Relaxed structures from a DFT study of these cases:
- an inhibitor layer of ethanol (bound by EtOH → C2H5O* + ½ H2) on bare Ru(0001)
- a full inhibitor layer of ethanol (bound by EtOH → C2H5O* + ½ H2) on bare Ru(0001)

They can include metastable forms and reference structures, such as a clean host or a free molecule. Learned potentials proposed many of the starting structures, and made any amorphous part.

A slab (C16H40O8Ru100), relaxed in r2SCAN+rVV10 with the first 50 atoms held:
164
Lattice="13.485 0 0 -6.7425 11.6784 0 0 0 25" pbc="T T F"
Ru 0 1.557 6
Ru 2.697 1.557 6
Ru 5.394 1.557 6
Ru 8.091 1.557 6
Ru 10.788 1.557 6
Ru -1.349 3.893 6
Ru 1.348 3.893 6
Ru 4.045 3.893 6
Ru 6.742 3.893 6
Ru 9.439 3.893 6
Ru -2.697 6.229 6
Ru 0 6.229 6
Ru 2.697 6.229 6
Ru 5.394 6.229 6
Ru 8.091 6.229 6
Ru -4.046 8.564 6
Ru -1.349 8.564 6
Ru 1.348 8.564 6
Ru 4.045 8.564 6
Ru 6.742 8.564 6
Ru -5.394 10.9 6
Ru -2.697 10.9 6
Ru 0 10.9 6
Ru 2.697 10.9 6
Ru 5.394 10.9 6
Ru 1.348 0.779 8.126
Ru 4.045 0.779 8.126
Ru 6.742 0.779 8.126
Ru 9.439 0.779 8.126
Ru 12.136 0.779 8.126
Ru 0 3.114 8.126
Ru 2.697 3.114 8.126
Ru 5.394 3.114 8.126
Ru 8.091 3.114 8.126
Ru 10.788 3.114 8.126
Ru -1.349 5.45 8.126
Ru 1.348 5.45 8.126
Ru 4.045 5.45 8.126
Ru 6.742 5.45 8.126
Ru 9.439 5.45 8.126
Ru -2.697 7.786 8.126
Ru 0 7.786 8.126
Ru 2.697 7.786 8.126
Ru 5.394 7.786 8.126
Ru 8.091 7.786 8.126
Ru -4.046 10.121 8.126
Ru -1.349 10.121 8.126
Ru 1.348 10.121 8.126
Ru 4.045 10.121 8.126
Ru 6.742 10.121 8.126
Ru 0.02 1.55 10.241
Ru 2.68 1.55 10.243
Ru 10.777 1.555 10.249
Ru -1.354 3.904 10.245
Ru 4.055 3.906 10.241
Ru 0.004 6.227 10.225
Ru 8.094 6.239 10.244
Ru -4.054 8.553 10.236
Ru -1.331 8.564 10.249
Ru -0.006 10.898 10.246
Ru 2.717 10.886 10.246
Ru 5.403 1.554 10.254
Ru 8.088 1.57 10.259
Ru 1.355 3.902 10.277
Ru 6.737 3.885 10.254
Ru 9.438 3.888 10.253
Ru -2.697 6.216 10.277
Ru 2.7 6.221 10.27
Ru 5.39 6.225 10.269
Ru 1.343 8.563 10.266
Ru 4.055 8.574 10.256
Ru 6.743 8.559 10.259
Ru -5.389 10.908 10.269
Ru -2.693 10.907 10.251
Ru 5.386 10.89 10.274
Ru 6.776 0.75 12.312
Ru 4.045 0.824 12.298
Ru 9.394 0.765 12.302
Ru 12.12 0.825 12.277
Ru -0.024 3.087 12.287
Ru 2.741 3.109 12.293
Ru 5.35 3.1 12.316
Ru 10.836 3.093 12.311
Ru 8.092 3.152 12.32
Ru 6.773 5.449 12.322
Ru 9.419 5.43 12.306
Ru -1.329 5.468 12.31
Ru 1.346 5.457 12.329
Ru 4.04 5.473 12.302
Ru 5.415 7.745 12.297
Ru -2.72 7.813 12.291
Ru 0.017 7.756 12.32
Ru 2.733 7.783 12.303
Ru 8.063 7.785 12.294
Ru -4.007 10.083 12.286
Ru -1.382 10.086 12.312
Ru 1.32 10.147 12.289
Ru 6.754 10.104 12.301
Ru 1.338 0.736 12.367
Ru 4.049 10.093 12.369
O -1.317 2.365 13.841
O -0.042 6.195 13.845
O 4 2.375 13.877
O 8.107 4.691 13.872
O -2.669 9.323 13.867
O 1.336 11.645 13.853
H 2.922 8.226 14.336
H 6.643 10.604 14.328
O 1.235 0.546 14.363
O 3.993 10.028 14.366
H -5.123 10.217 14.665
H 5.354 7.732 14.775
C -5.896 10.985 14.846
C 3.55 8.894 15.015
H 2.967 4.568 15.069
H 9.346 6.641 15.218
H 6.441 1.436 15.309
C -1.318 2.383 15.266
C 3.749 2.573 15.27
H 4.717 4.498 15.329
C 8.192 4.835 15.284
C -0.181 6.117 15.263
H 7.595 6.904 15.289
C -2.595 9.401 15.285
H -1.597 11.294 15.27
C 1.227 11.613 15.273
H 11.202 0.462 15.418
H 10.108 1.848 15.406
H -3.352 11.415 15.393
H 2.779 2.113 15.488
H 8.068 2.069 15.511
H -1.222 6.365 15.506
H 0.57 10.774 15.537
H -0.327 2.05 15.592
H -1.475 3.42 15.584
C 3.761 4.045 15.614
H 9.027 4.213 15.634
H 0.005 5.077 15.555
H 0.637 8.074 15.586
C 4.677 8.054 15.581
H -1.722 8.819 15.608
H 7.265 4.445 15.721
C 8.413 6.281 15.664
H 1.813 6.761 15.731
H -3.495 8.929 15.699
C -2.483 10.842 15.723
H 2.224 11.411 15.676
C 7.409 1.242 15.778
C 11.068 1.487 15.779
H 4.521 2.038 15.833
H 2.84 9.17 15.814
C 0.783 7.053 15.947
H 4.296 7.156 16.076
H 5.258 8.64 16.296
C -6.21 11.022 16.334
H 6.397 11.63 16.546
H 3.608 4.187 16.688
H 7.095 10.01 16.704
H 8.471 6.389 16.751
H -2.4 10.912 16.811
H 7.287 1.222 16.864
H 11.043 1.485 16.872
H -5.354 11.441 16.87
H 0.632 7.032 17.029
